Relaxed structures: bilayer Ta2MoS6

The layers stand free in vacuum.

One layer alone (1 Mo, 6 S and 2 Ta atoms), relaxed in r2SCAN+rVV10:
9
Lattice="5.6843 0 0 -2.8421 4.9227 0 0 0 25.92" pbc="T T F"
S 3.763 0 14.468
S 0.962 1.618 14.468
S -1.88 3.305 14.468
Mo 1.895 0 16.014
Ta -0.947 1.641 16.014
Ta 1.896 3.282 16.014
S 3.763 0 17.561
S 0.962 1.618 17.561
S -1.88 3.305 17.561
